Relaxed structures from a DFT study of these cases:
- bis(ethylcyclopentadienyl)ruthenium adsorbed on a full inhibitor layer of 3-hexyne (bound by hexyne → C6H9* + ½ H2; 2.7 per nm²) on bare Cu(111)
- the reaction Ru(EtCp)2 → C14H17Ru* + H* (by C-H scission; Ru(EtCp)2 = bis(ethylcyclopentadienyl)ruthenium) at a full inhibitor layer of 3-hexyne (bound by hexyne → C6H9* + ½ H2; 2.7 per nm²) on bare Cu(111)
- the reaction Ru(EtCp)2 → Ru(EtCp)* + EtCp* (Ru(EtCp)2 = bis(ethylcyclopentadienyl)ruthenium) at a full inhibitor layer of 3-hexyne (bound by hexyne → C6H9* + ½ H2; 2.7 per nm²) on bare Cu(111)
- bis(ethylcyclopentadienyl)ruthenium adsorbed on a full inhibitor layer of 3-hexyne (bound by hexyne → C6H9* + ½ H2; 2.7 per nm²), less one molecule per cell, on bare Cu(111)
- the reaction Ru(EtCp)2 → C14H17Ru* + H* (by C-H scission; Ru(EtCp)2 = bis(ethylcyclopentadienyl)ruthenium) at a full inhibitor layer of 3-hexyne (bound by hexyne → C6H9* + ½ H2; 2.7 per nm²), less one molecule per cell, on bare Cu(111)

They can include metastable forms and reference structures, such as a clean host or a free molecule. Learned potentials proposed many of the starting structures, and made any amorphous part.

A slab (C38Cu108H54Ru), relaxed in r2SCAN+rVV10 with the first 54 atoms held:
201
Lattice="13.0813 0 0 -6.5407 11.3288 0 0 0 30" pbc="T T F"
Cu 2.907 0 6
Cu 7.267 0 6
Cu 11.628 0 6
Cu 0.727 1.259 6
Cu 5.087 1.259 6
Cu 9.448 1.259 6
Cu -1.454 2.518 6
Cu 2.907 2.518 6
Cu 7.267 2.518 6
Cu 0.727 3.776 6
Cu 5.087 3.776 6
Cu 9.448 3.776 6
Cu -1.454 5.035 6
Cu 2.907 5.035 6
Cu 7.267 5.035 6
Cu -3.634 6.294 6
Cu 0.727 6.294 6
Cu 5.087 6.294 6
Cu -1.454 7.553 6
Cu 2.907 7.553 6
Cu 7.267 7.553 6
Cu -3.634 8.811 6
Cu 0.727 8.811 6
Cu 5.087 8.811 6
Cu -5.814 10.07 6
Cu -1.453 10.07 6
Cu 2.907 10.07 6
Cu 1.454 0 8.056
Cu 5.814 0 8.056
Cu 10.174 0 8.056
Cu -0.727 1.259 8.056
Cu 3.634 1.259 8.056
Cu 7.994 1.259 8.056
Cu 1.454 2.518 8.056
Cu 5.814 2.518 8.056
Cu 10.174 2.518 8.056
Cu -0.727 3.776 8.056
Cu 3.634 3.776 8.056
Cu 7.994 3.776 8.056
Cu -2.907 5.035 8.056
Cu 1.454 5.035 8.056
Cu 5.814 5.035 8.056
Cu -0.727 6.294 8.056
Cu 3.634 6.294 8.056
Cu 7.994 6.294 8.056
Cu -2.907 7.553 8.056
Cu 1.454 7.553 8.056
Cu 5.814 7.553 8.056
Cu -5.087 8.811 8.056
Cu -0.727 8.811 8.056
Cu 3.634 8.811 8.056
Cu -2.907 10.07 8.056
Cu 1.454 10.07 8.056
Cu 5.814 10.07 8.056
Cu 8.71 0.015 10.108
Cu 2.143 1.234 10.097
Cu 10.899 1.24 10.107
Cu 6.541 1.264 10.076
Cu 0.008 2.501 10.118
Cu 4.368 2.477 10.093
Cu 8.737 2.501 10.098
Cu 2.169 3.75 10.071
Cu -2.161 3.762 10.119
Cu 6.534 3.806 10.092
Cu -0.006 5.029 10.129
Cu 4.321 5.025 10.123
Cu 8.698 5.045 10.086
Cu -2.169 6.274 10.098
Cu 2.154 6.272 10.079
Cu 6.521 6.298 10.089
Cu 4.365 7.526 10.101
Cu -4.355 7.566 10.125
Cu -2.177 8.829 10.103
Cu 2.157 8.809 10.07
Cu -4.358 10.038 10.081
Cu 4.392 10.042 10.129
Cu -0.007 10.07 10.129
Cu -2.205 11.315 10.102
Cu 6.522 11.304 10.081
Cu 0.019 7.559 10.162
Cu 6.534 8.777 10.161
Cu 2.862 7.542 12.03
Cu 2.915 10.05 12.026
Cu 2.857 0.006 12.129
Cu -1.432 2.55 12.142
Cu 2.929 2.469 12.079
Cu 7.263 2.594 12.069
Cu 0.77 3.679 12.147
Cu 5.06 3.704 12.096
Cu 9.432 3.83 12.077
Cu -3.6 6.273 12.1
Cu -1.461 7.566 12.081
Cu 7.273 10.018 12.11
Cu 7.329 0.122 12.151
Cu 0.659 1.205 12.245
Cu 5.094 1.211 12.168
Cu 9.46 1.307 12.209
Cu -1.452 5.038 12.246
Cu 2.821 5.007 12.159
Cu 7.243 5.074 12.18
Cu 5.002 6.156 12.18
Cu 7.349 7.516 12.2
Cu -3.589 8.791 12.248
Cu -1.517 10.085 12.185
Cu 5.067 11.223 12.208
Cu 0.723 6.394 12.256
Cu 5.048 8.739 12.256
Cu 0.739 8.879 12.271
H -5.076 11.251 13.054
C 12.206 1.284 13.747
C 0.069 4.969 13.729
C 1.415 4.97 13.693
C 6.495 6.44 13.727
C -0.665 11.313 13.718
C 10.87 1.211 13.77
C 5.468 7.312 13.794
C 0.243 10.326 13.781
C -3.142 9.259 14.163
C 9.601 1.231 14.328
C -1.171 4.763 14.327
H 3.57 8.033 14.3
H -3.148 10.342 14.33
C 4.638 8.245 14.37
C 1.019 9.347 14.371
H 2.093 9.539 14.379
H -2.145 8.923 14.46
H 9.159 0.27 14.585
H 9.434 3.356 14.637
H -1.394 3.727 14.569
H 7.784 5.012 14.691
H -1.843 6.776 14.703
H 5.808 1.808 14.823
H 2.955 4.022 14.81
H 5.433 4.098 14.798
H -5.18 8.971 14.821
C 5.452 0.78 14.949
H 4.359 0.86 14.937
H 0.777 1.935 14.939
H 0.429 0.237 15.04
C -0.05 1.222 15.027
H 7.952 2.459 14.974
C 2.26 4.856 14.954
C 6.931 5.645 14.954
H 2.897 5.746 15.006
H -4.172 7.553 15.014
H 4.739 10.288 15.043
C 9.041 2.424 15.054
C -1.904 5.782 15.146
C -4.177 8.64 15.105
H -2.961 5.523 15.239
H 0.948 7.359 15.201
H -0.534 8.293 15.433
C 0.552 8.357 15.399
C 5.018 9.289 15.384
C 5.826 4.788 15.553
H 6.086 9.288 15.603
H 7.29 6.365 15.701
H 4.994 5.401 15.905
H 9.302 2.385 16.121
H 0.849 3.8 16.227
H -1.478 5.829 16.158
H 7.008 0.126 16.318
C 5.919 0.21 16.281
C -0.814 1.447 16.327
C 1.494 4.68 16.259
H 4.482 9.103 16.321
H -1.263 2.442 16.363
H 6.2 4.203 16.398
H 0.894 8.666 16.395
H 11.468 0.715 16.453
H 0.863 5.544 16.475
C -3.872 9.043 16.512
H -1.049 10.548 16.454
H -4.883 11.029 16.702
H 5.599 0.857 17.101
H 2.193 4.557 17.089
H 5.809 7.316 17.109
C -4.252 10.272 17.141
H -0.138 1.355 17.181
H -2.536 7.405 17.243
C -3.004 8.36 17.424
C 6.244 7.542 18.069
Ru -4.951 8.61 18.377
C -3.627 10.344 18.423
H 7.506 5.742 18.484
C -2.854 9.157 18.599
H 5.362 9.539 18.581
C 7.142 6.707 18.798
C 6.006 8.714 18.848
H -3.708 11.161 19.124
H -2.252 8.914 19.461
C 7.449 7.362 20.03
C 6.748 8.611 20.069
H 8.095 6.974 20.802
H 6.465 10.576 20.796
C 6.712 9.59 21.199
H -4.241 9.936 21.35
H 5.887 9.319 21.87
C -5.076 9.666 21.999
H -4.839 8.708 22.465
H -5.152 10.409 22.794

A slab (C24Cu108H36), relaxed in r2SCAN+rVV10 with the first 54 atoms held:
168
Lattice="13.0813 0 0 -6.5407 11.3288 0 0 0 25" pbc="T T F"
Cu 2.907 0 6
Cu 7.267 0 6
Cu 11.628 0 6
Cu 0.727 1.259 6
Cu 5.087 1.259 6
Cu 9.448 1.259 6
Cu -1.454 2.518 6
Cu 2.907 2.518 6
Cu 7.267 2.518 6
Cu 0.727 3.776 6
Cu 5.087 3.776 6
Cu 9.448 3.776 6
Cu -1.454 5.035 6
Cu 2.907 5.035 6
Cu 7.267 5.035 6
Cu -3.634 6.294 6
Cu 0.727 6.294 6
Cu 5.087 6.294 6
Cu -1.454 7.553 6
Cu 2.907 7.553 6
Cu 7.267 7.553 6
Cu -3.634 8.811 6
Cu 0.727 8.811 6
Cu 5.087 8.811 6
Cu -5.814 10.07 6
Cu -1.453 10.07 6
Cu 2.907 10.07 6
Cu 1.454 0 8.056
Cu 5.814 0 8.056
Cu 10.174 0 8.056
Cu -0.727 1.259 8.056
Cu 3.634 1.259 8.056
Cu 7.994 1.259 8.056
Cu 1.454 2.518 8.056
Cu 5.814 2.518 8.056
Cu 10.174 2.518 8.056
Cu -0.727 3.776 8.056
Cu 3.634 3.776 8.056
Cu 7.994 3.776 8.056
Cu -2.907 5.035 8.056
Cu 1.454 5.035 8.056
Cu 5.814 5.035 8.056
Cu -0.727 6.294 8.056
Cu 3.634 6.294 8.056
Cu 7.994 6.294 8.056
Cu -2.907 7.553 8.056
Cu 1.454 7.553 8.056
Cu 5.814 7.553 8.056
Cu -5.087 8.811 8.056
Cu -0.727 8.811 8.056
Cu 3.634 8.811 8.056
Cu -2.907 10.07 8.056
Cu 1.454 10.07 8.056
Cu 5.814 10.07 8.056
Cu 8.71 0.014 10.12
Cu 2.145 1.235 10.108
Cu 10.903 1.237 10.113
Cu 6.537 1.261 10.086
Cu 0 2.519 10.104
Cu 4.367 2.476 10.094
Cu 8.738 2.493 10.106
Cu -2.164 3.763 10.12
Cu 2.166 3.751 10.075
Cu 6.534 3.802 10.091
Cu -0.006 5.031 10.133
Cu 4.316 5.022 10.124
Cu 8.699 5.035 10.089
Cu -2.169 6.27 10.096
Cu 2.156 6.276 10.08
Cu 6.514 6.298 10.097
Cu 4.363 7.533 10.111
Cu 8.713 7.543 10.083
Cu -2.168 8.835 10.098
Cu 2.153 8.811 10.084
Cu 6.533 8.772 10.131
Cu 4.392 10.044 10.131
Cu -4.362 10.057 10.072
Cu -0.006 10.076 10.138
Cu -2.185 11.317 10.087
Cu 6.525 11.303 10.087
Cu 0.017 7.557 10.157
Cu 2.936 10.049 12.044
Cu 2.917 2.451 12.09
Cu -1.44 2.565 12.146
Cu 7.27 2.582 12.072
Cu 5.05 3.699 12.095
Cu 9.427 3.825 12.078
Cu -3.608 6.293 12.1
Cu 2.866 7.543 12.052
Cu -1.488 7.593 12.085
Cu -3.634 8.805 12.111
Cu -5.77 10.026 12.086
Cu -3.69 11.315 12.117
Cu 7.343 0.122 12.18
Cu 0.678 1.212 12.176
Cu 5.09 1.204 12.172
Cu 9.497 1.28 12.23
Cu 0.761 3.691 12.158
Cu -1.461 5.047 12.241
Cu 2.801 4.999 12.165
Cu 7.229 5.069 12.179
Cu 4.962 6.152 12.198
Cu 0.709 6.41 12.244
Cu 7.375 7.536 12.197
Cu -1.565 10.075 12.228
Cu 5.124 11.196 12.221
Cu 5.079 8.733 12.252
Cu 0.731 8.889 12.266
C -0.744 1.289 13.704
C 1.376 5.014 13.701
C 6.559 6.332 13.662
C 5.604 7.308 13.693
C -0.724 11.286 13.714
C 10.998 1.203 13.754
C 0.032 5.041 13.752
C 0.232 10.332 13.77
C 9.737 1.184 14.338
C -1.209 4.829 14.34
C 5.084 8.381 14.395
C 0.894 9.301 14.402
H 1.981 9.352 14.437
H 4.007 8.413 14.548
H 9.349 0.207 14.621
H 9.482 3.304 14.621
H -1.407 3.795 14.616
H -2.008 6.823 14.587
H 5.521 1.802 14.758
H 0.839 2.156 14.834
H 2.976 4.172 14.826
H 7.809 4.967 14.758
C 5.368 0.734 14.948
H 0.728 0.432 14.986
H 4.28 0.614 15.019
C 0.118 1.342 14.963
H 8.044 2.35 14.984
H 5.432 4.193 15.011
C 2.235 4.969 14.958
C 6.999 5.672 14.962
H 2.821 5.896 14.984
H 6.956 9.273 14.953
C 9.134 2.363 15.055
C -2.019 5.853 15.086
H -3.06 5.536 15.161
H 0.501 7.333 15.183
H -0.845 8.469 15.331
C 5.925 9.22 15.312
C 0.239 8.374 15.381
H 5.53 10.233 15.376
H 7.413 6.458 15.608
C 5.863 4.949 15.675
H 5.068 5.644 15.95
H 9.407 2.351 16.12
H -1.63 5.985 16.106
H 7.124 0.382 16.18
C 6.035 0.336 16.258
C -0.639 1.512 16.275
H -1.173 2.464 16.306
H 0.899 3.859 16.265
C 1.488 4.777 16.271
H 5.936 8.801 16.327
H 11.708 0.719 16.426
H 0.56 8.611 16.403
H 0.806 5.604 16.473
H -0.776 10.649 16.548
H 6.222 4.454 16.58
H 5.724 1.01 17.059
H 0.057 1.491 17.117
H 2.198 4.717 17.099

A slab (C32Cu108H45Ru), relaxed in r2SCAN+rVV10 with the first 54 atoms held:
186
Lattice="13.0813 0 0 -6.5407 11.3288 0 0 0 27.5" pbc="T T F"
Cu 2.907 0 6
Cu 7.267 0 6
Cu 11.628 0 6
Cu 0.727 1.259 6
Cu 5.087 1.259 6
Cu 9.448 1.259 6
Cu -1.454 2.518 6
Cu 2.907 2.518 6
Cu 7.267 2.518 6
Cu 0.727 3.776 6
Cu 5.087 3.776 6
Cu 9.448 3.776 6
Cu -1.454 5.035 6
Cu 2.907 5.035 6
Cu 7.267 5.035 6
Cu -3.634 6.294 6
Cu 0.727 6.294 6
Cu 5.087 6.294 6
Cu -1.454 7.553 6
Cu 2.907 7.553 6
Cu 7.267 7.553 6
Cu -3.634 8.811 6
Cu 0.727 8.811 6
Cu 5.087 8.811 6
Cu -5.814 10.07 6
Cu -1.453 10.07 6
Cu 2.907 10.07 6
Cu 1.454 0 8.055
Cu 5.814 0 8.055
Cu 10.174 0 8.055
Cu -0.727 1.259 8.055
Cu 3.634 1.259 8.055
Cu 7.994 1.259 8.055
Cu 1.454 2.518 8.055
Cu 5.814 2.518 8.055
Cu 10.174 2.518 8.055
Cu -0.727 3.776 8.055
Cu 3.634 3.776 8.055
Cu 7.994 3.776 8.055
Cu -2.907 5.035 8.055
Cu 1.454 5.035 8.055
Cu 5.814 5.035 8.055
Cu -0.727 6.294 8.055
Cu 3.634 6.294 8.055
Cu 7.994 6.294 8.055
Cu -2.907 7.553 8.055
Cu 1.454 7.553 8.055
Cu 5.814 7.553 8.055
Cu -5.087 8.811 8.055
Cu -0.727 8.811 8.055
Cu 3.634 8.811 8.055
Cu -2.907 10.07 8.055
Cu 1.454 10.07 8.055
Cu 5.814 10.07 8.055
Cu 2.181 1.224 10.107
Cu 6.526 1.247 10.129
Cu 10.888 1.235 10.076
Cu 0.001 2.51 10.119
Cu 4.358 2.499 10.094
Cu 8.72 2.503 10.081
Cu -2.172 3.77 10.113
Cu 2.155 3.754 10.084
Cu 6.53 3.79 10.095
Cu -0.006 5.015 10.148
Cu 4.315 5.043 10.127
Cu 8.697 5.019 10.105
Cu -2.174 6.254 10.096
Cu 2.167 6.285 10.081
Cu 6.515 6.292 10.099
Cu 0.006 7.525 10.099
Cu 4.37 7.542 10.132
Cu 8.715 7.537 10.083
Cu -2.172 8.811 10.079
Cu 2.178 8.816 10.074
Cu 6.535 8.781 10.125
Cu 4.372 10.034 10.123
Cu -4.349 10.067 10.099
Cu -0.022 10.084 10.118
Cu -2.169 11.324 10.108
Cu 2.143 11.323 10.12
Cu 6.526 11.305 10.077
Cu 0.731 1.183 12.118
Cu 9.445 1.257 12.121
Cu 11.604 2.44 12.109
Cu 2.89 2.493 12.093
Cu 7.278 2.576 12.088
Cu 5.05 3.787 12.093
Cu 9.428 3.759 12.115
Cu -3.6 6.259 12.105
Cu -1.461 7.538 12.072
Cu 2.878 7.579 12.084
Cu -3.622 8.773 12.102
Cu 0.737 8.814 12.082
Cu -5.773 10.077 12.09
Cu 2.902 10.076 12.116
Cu 5.088 11.303 12.126
Cu 5.084 1.367 12.212
Cu 0.707 3.625 12.24
Cu -1.471 4.991 12.25
Cu 2.792 5.004 12.169
Cu 7.225 5.078 12.182
Cu 4.956 6.224 12.235
Cu 0.729 6.381 12.195
Cu 7.381 7.547 12.169
Cu -1.492 9.97 12.201
Cu -3.576 11.308 12.205
Cu 7.276 -0.001 12.252
Cu 5.101 8.815 12.263
C 4.409 0.004 13.683
C 5.755 0.142 13.731
C 1.358 5.054 13.676
C 6.573 6.356 13.655
C 5.678 7.386 13.719
C 0.019 4.917 13.759
C -1.218 4.985 14.374
C 5.307 8.529 14.405
C 0.418 11.319 14.389
H 7.553 0.877 14.601
H -1.691 4.04 14.636
H 4.253 8.692 14.619
H 10.541 0.261 14.662
H 3.261 4.944 14.677
H 7.895 5.035 14.718
H -1.257 7.118 14.694
H 2.548 0.006 14.782
H 0.161 9.225 14.815
H 7.311 9.197 14.799
C 2.215 5.137 14.932
C 7.05 5.695 14.942
H 2.353 7.293 14.85
C 3.617 0.129 14.982
H 3.566 2.286 15.01
H 5.58 4.113 14.986
H -2.793 6.309 15.021
C -1.708 6.21 15.102
H 1.799 9.83 15.105
H 0.537 2.252 15.175
H 9.556 2.683 15.236
C 6.3 9.336 15.194
C 0.739 10.079 15.176
H 6.062 10.401 15.17
C 10.226 0.591 15.645
H 1.904 4.356 15.633
C 5.959 4.9 15.646
C 2.095 6.514 15.576
H 7.426 6.487 15.604
H -2.621 10.626 15.634
C 3.868 1.466 15.67
H 4.929 1.593 15.898
H 5.122 5.546 15.922
H 1.074 6.704 15.914
C 9.702 1.886 15.954
C 0.352 2.179 16.24
H -1.458 6.151 16.17
H 6.3 9.023 16.248
H 0.51 10.238 16.238
H 2.767 6.602 16.434
H 3.295 1.546 16.595
H 6.345 4.429 16.553
H 9.116 4.61 16.622
H 0.94 0.07 16.723
H -0.409 4.217 16.775
C 3.697 11.153 16.851
H 4.037 10.132 16.953
C 0.559 1.025 17.056
Ru 11.534 1.547 17.089
C -0.152 3.217 17.086
C 9.393 1.931 17.353
C 9.262 4.44 17.69
C 9.722 0.647 17.897
H 10.33 4.53 17.895
H 7.675 3.01 17.961
C 8.763 3.061 18.104
H 8.732 5.23 18.227
C 0.186 1.335 18.403
C -0.254 2.7 18.413
H 9.594 0.359 18.931
H 8.936 2.908 19.174
H 6.666 10.722 19.24
H -0.609 3.243 19.276
C 0.328 0.415 19.576
H 1.376 0.425 19.901
H 11.47 0.805 20.452
C 12.516 0.763 20.76
H -0.301 1.735 21.181
H 12.615 0.022 21.554

A slab (C32Cu108H45Ru), relaxed in r2SCAN+rVV10 with the first 54 atoms held:
186
Lattice="13.0813 0 0 -6.5407 11.3288 0 0 0 27.5" pbc="T T F"
Cu 2.907 0 6
Cu 7.267 0 6
Cu 11.628 0 6
Cu 0.727 1.259 6
Cu 5.087 1.259 6
Cu 9.448 1.259 6
Cu -1.454 2.518 6
Cu 2.907 2.518 6
Cu 7.267 2.518 6
Cu 0.727 3.776 6
Cu 5.087 3.776 6
Cu 9.448 3.776 6
Cu -1.454 5.035 6
Cu 2.907 5.035 6
Cu 7.267 5.035 6
Cu -3.634 6.294 6
Cu 0.727 6.294 6
Cu 5.087 6.294 6
Cu -1.454 7.553 6
Cu 2.907 7.553 6
Cu 7.267 7.553 6
Cu -3.634 8.811 6
Cu 0.727 8.811 6
Cu 5.087 8.811 6
Cu -5.814 10.07 6
Cu -1.453 10.07 6
Cu 2.907 10.07 6
Cu 1.454 0 8.055
Cu 5.814 0 8.055
Cu 10.174 0 8.055
Cu -0.727 1.259 8.055
Cu 3.634 1.259 8.055
Cu 7.994 1.259 8.055
Cu 1.454 2.518 8.055
Cu 5.814 2.518 8.055
Cu 10.174 2.518 8.055
Cu -0.727 3.776 8.055
Cu 3.634 3.776 8.055
Cu 7.994 3.776 8.055
Cu -2.907 5.035 8.055
Cu 1.454 5.035 8.055
Cu 5.814 5.035 8.055
Cu -0.727 6.294 8.055
Cu 3.634 6.294 8.055
Cu 7.994 6.294 8.055
Cu -2.907 7.553 8.055
Cu 1.454 7.553 8.055
Cu 5.814 7.553 8.055
Cu -5.087 8.811 8.055
Cu -0.727 8.811 8.055
Cu 3.634 8.811 8.055
Cu -2.907 10.07 8.055
Cu 1.454 10.07 8.055
Cu 5.814 10.07 8.055
Cu 2.181 1.226 10.107
Cu 6.523 1.249 10.135
Cu 10.887 1.237 10.077
Cu 0.001 2.513 10.12
Cu 4.36 2.498 10.099
Cu 8.718 2.505 10.083
Cu -2.172 3.772 10.113
Cu 2.156 3.756 10.083
Cu 6.53 3.792 10.096
Cu -0.006 5.017 10.145
Cu 4.318 5.043 10.128
Cu 8.698 5.021 10.105
Cu -2.173 6.256 10.096
Cu 2.169 6.286 10.079
Cu 6.516 6.293 10.098
Cu 0.007 7.528 10.098
Cu 4.371 7.544 10.132
Cu 8.716 7.538 10.082
Cu -2.172 8.812 10.076
Cu 2.179 8.817 10.073
Cu 6.535 8.782 10.125
Cu 4.371 10.036 10.121
Cu -4.35 10.067 10.095
Cu -0.019 10.087 10.118
Cu -2.169 11.326 10.106
Cu 2.141 11.326 10.122
Cu 6.525 11.307 10.077
Cu 0.73 1.186 12.118
Cu 9.443 1.261 12.124
Cu 11.604 2.443 12.109
Cu 2.889 2.496 12.092
Cu 7.274 2.577 12.093
Cu 5.051 3.783 12.096
Cu 9.427 3.761 12.115
Cu -3.597 6.262 12.104
Cu -1.458 7.542 12.071
Cu 2.881 7.583 12.083
Cu -3.621 8.776 12.098
Cu 0.738 8.818 12.08
Cu -5.772 10.078 12.088
Cu 2.901 10.08 12.114
Cu 5.086 11.307 12.124
Cu 5.075 1.36 12.236
Cu 0.706 3.63 12.242
Cu -1.471 4.995 12.246
Cu 2.797 5.008 12.164
Cu 7.225 5.079 12.185
Cu 4.961 6.225 12.234
Cu 0.735 6.383 12.188
Cu 7.383 7.548 12.167
Cu -1.489 9.977 12.188
Cu -3.578 11.31 12.196
Cu 7.271 0.011 12.261
Cu 5.099 8.819 12.261
C 1.362 5.061 13.67
C 6.577 6.368 13.656
C 5.679 7.396 13.717
C -2.134 11.299 13.691
C 5.746 0.122 13.768
C 0.025 4.916 13.76
C 6.965 -0.001 14.401
C -1.214 4.997 14.367
C 5.301 8.538 14.4
H 10.564 0.252 14.64
H 7.522 0.906 14.627
H -1.693 4.056 14.635
H 3.286 4.99 14.636
H 4.246 8.688 14.621
H 2.535 0.23 14.739
H 7.883 5.028 14.719
H -1.222 7.13 14.691
H 0.279 9.21 14.774
H 7.299 9.235 14.766
C 2.238 5.139 14.913
C 7.062 5.717 14.945
H 2.31 7.298 14.894
H -3.324 9.14 14.904
H -2.777 6.347 14.994
H 1.897 9.884 15.022
C -2.972 11.277 14.966
H 0.617 2.192 15.128
H 5.56 4.169 15.067
C -1.695 6.229 15.09
C 0.83 10.081 15.139
H 9.598 2.676 15.215
C 6.293 9.357 15.178
H 6.041 10.418 15.163
C 10.264 0.587 15.627
H 1.969 4.325 15.595
C 2.082 6.492 15.599
H 7.477 6.512 15.58
C -2.946 9.892 15.606
H 3.96 0.699 15.663
C 5.964 4.972 15.692
C 9.753 1.884 15.936
H -1.93 9.606 15.883
H 5.145 5.646 15.954
H 1.059 6.641 15.951
C 0.432 2.146 16.194
H -1.464 6.163 16.162
H 6.315 9.042 16.231
H 0.635 10.199 16.213
H 2.758 6.575 16.453
H -3.567 9.87 16.505
H 6.354 4.53 16.611
H 9.179 4.605 16.591
H 1.004 0.048 16.725
H -0.313 4.201 16.677
C 3.743 11.151 16.832
H 4.069 10.127 16.931
C 0.633 1.012 17.037
C -0.067 3.206 17.013
Ru 11.599 1.544 17.058
C 9.459 1.935 17.338
C 9.338 4.443 17.659
H 10.409 4.532 17.849
C 9.785 0.65 17.882
H 7.75 3.02 17.958
C 8.838 3.07 18.089
H 8.818 5.239 18.196
C 0.257 1.356 18.375
C -0.173 2.722 18.352
H 9.66 0.361 18.915
H 9.023 2.924 19.157
H -0.516 3.292 19.202
H 6.733 10.764 19.259
C 0.394 0.465 19.569
H 1.441 0.482 19.899
H 11.531 0.871 20.424
C 12.576 0.843 20.737
H -0.25 1.828 21.132
H 12.674 0.126 21.553

A slab (C32Cu108H45Ru), relaxed in r2SCAN+rVV10 with the first 54 atoms held:
186
Lattice="13.0813 0 0 -6.5407 11.3288 0 0 0 27.5" pbc="T T F"
Cu 2.907 0 6
Cu 7.267 0 6
Cu 11.628 0 6
Cu 0.727 1.259 6
Cu 5.087 1.259 6
Cu 9.448 1.259 6
Cu -1.454 2.518 6
Cu 2.907 2.518 6
Cu 7.267 2.518 6
Cu 0.727 3.776 6
Cu 5.087 3.776 6
Cu 9.448 3.776 6
Cu -1.454 5.035 6
Cu 2.907 5.035 6
Cu 7.267 5.035 6
Cu -3.634 6.294 6
Cu 0.727 6.294 6
Cu 5.087 6.294 6
Cu -1.454 7.553 6
Cu 2.907 7.553 6
Cu 7.267 7.553 6
Cu -3.634 8.811 6
Cu 0.727 8.811 6
Cu 5.087 8.811 6
Cu -5.814 10.07 6
Cu -1.453 10.07 6
Cu 2.907 10.07 6
Cu 1.454 0 8.055
Cu 5.814 0 8.055
Cu 10.174 0 8.055
Cu -0.727 1.259 8.055
Cu 3.634 1.259 8.055
Cu 7.994 1.259 8.055
Cu 1.454 2.518 8.055
Cu 5.814 2.518 8.055
Cu 10.174 2.518 8.055
Cu -0.727 3.776 8.055
Cu 3.634 3.776 8.055
Cu 7.994 3.776 8.055
Cu -2.907 5.035 8.055
Cu 1.454 5.035 8.055
Cu 5.814 5.035 8.055
Cu -0.727 6.294 8.055
Cu 3.634 6.294 8.055
Cu 7.994 6.294 8.055
Cu -2.907 7.553 8.055
Cu 1.454 7.553 8.055
Cu 5.814 7.553 8.055
Cu -5.087 8.811 8.055
Cu -0.727 8.811 8.055
Cu 3.634 8.811 8.055
Cu -2.907 10.07 8.055
Cu 1.454 10.07 8.055
Cu 5.814 10.07 8.055
Cu 2.184 1.226 10.102
Cu 6.52 1.229 10.124
Cu 10.875 1.261 10.12
Cu -0.035 2.522 10.139
Cu 4.358 2.49 10.104
Cu 8.713 2.488 10.102
Cu 2.143 3.753 10.081
Cu 6.531 3.784 10.099
Cu 10.893 3.761 10.127
Cu -0.02 5.03 10.1
Cu 4.348 5.038 10.079
Cu 8.691 4.985 10.117
Cu -2.17 6.263 10.108
Cu 2.173 6.29 10.077
Cu 6.522 6.296 10.098
Cu -0.007 7.527 10.099
Cu 8.708 7.536 10.078
Cu 4.378 7.553 10.104
Cu -2.159 8.775 10.112
Cu 2.182 8.819 10.063
Cu 6.548 8.79 10.112
Cu -4.346 10.074 10.081
Cu -0.019 10.073 10.12
Cu 4.372 10.051 10.124
Cu -2.169 11.315 10.103
Cu 6.518 11.327 10.084
Cu 8.694 0.012 10.154
Cu 9.435 6.255 12.042
Cu 11.606 0.02 12.11
Cu 0.75 1.261 12.1
Cu 2.867 2.526 12.1
Cu 7.243 2.54 12.07
Cu 5.047 3.785 12.093
Cu 2.882 4.994 12.076
Cu 0.83 6.306 12.142
Cu 2.896 7.58 12.08
Cu -3.65 8.786 12.075
Cu 0.76 8.798 12.061
Cu -5.767 10.115 12.072
Cu 2.9 10.057 12.114
Cu 5.071 1.36 12.245
Cu 9.415 3.704 12.164
Cu 0.68 3.788 12.189
Cu -1.522 4.935 12.208
Cu 7.185 5.078 12.207
Cu 4.944 6.251 12.177
Cu -1.453 7.498 12.216
Cu 7.36 7.551 12.187
Cu 5.135 8.823 12.214
Cu -1.508 9.95 12.191
Cu -3.572 11.323 12.197
Cu 0.705 11.3 12.25
Cu 9.433 1.236 12.288
Cu 11.604 2.468 12.282
C 5.713 7.4 13.645
C 0.122 5.135 13.658
C -0.797 6.128 13.71
C 6.415 6.219 13.696
C -2.129 11.274 13.691
C 5.758 0.189 13.762
H 9.089 4.712 13.892
H 5.386 11.109 13.901
C -1.302 7.27 14.318
C 5.497 8.508 14.432
H 7.694 0.675 14.538
H -3.405 6.783 14.51
C 0.364 11.26 14.475
H 5.333 3.791 14.597
H 1.666 4.022 14.641
H 4.492 8.887 14.583
H 2.776 1.976 14.736
Ru 10.402 2.083 14.68
H 7.476 2.745 14.729
C 9.32 3.996 14.681
H -0.544 7.96 14.666
C 11.632 0.343 14.791
H 1.104 9.248 14.802
H 7.054 9.969 14.807
H -3.904 10.817 14.831
C 0.781 4.602 14.922
C -2.639 7.394 14.994
H -2.988 8.428 14.98
C -2.944 11.321 14.979
H 0.376 1.562 15.125
H 4.308 5.127 15.115
C 6.423 5.604 15.094
C 8.44 2.979 15.16
C 5.266 4.633 15.298
H 7.365 5.099 15.293
C 6.611 9.078 15.264
C 0.532 10.029 15.322
H 0.094 3.89 15.39
H 1.825 6.437 15.393
H 7.414 8.346 15.381
C -0.532 1.143 15.539
C 3.351 1.41 15.478
C 10.449 4.05 15.549
H -1.809 4.738 15.468
H 3.297 10.542 15.452
H 4.291 1.938 15.64
H -0.436 9.616 15.606
H -2.397 10.761 15.75
C 4.103 11.216 15.709
H 6.328 6.415 15.825
C 1.183 5.706 15.894
H -2.571 7.073 16.044
H 6.24 9.387 16.245
H 1.077 10.257 16.24
H 5.267 4.235 16.316
H 0.313 6.236 16.288
H 2.792 1.395 16.417
C 8.962 2.486 16.401
C 10.198 3.136 16.622
H 6.237 1.958 16.718
H 1.737 5.289 16.738
C 12.291 0.904 16.939
C 11.136 0.152 17.032
H 8.272 0.551 16.972
H 1.233 2.881 17.087
C 8.27 1.568 17.358
H 10.845 2.942 17.463
C 6.832 2.001 17.632
H -0.181 3.516 17.914
C 0.614 2.77 17.977
H 6.791 3.023 18.014
H 4.103 11.2 17.954
C 0.063 1.351 18.086
H 0.916 0.664 18.177
H 8.844 1.542 18.287
H 6.364 1.342 18.366
H 1.233 3.014 18.844
H -0.504 1.237 19.016
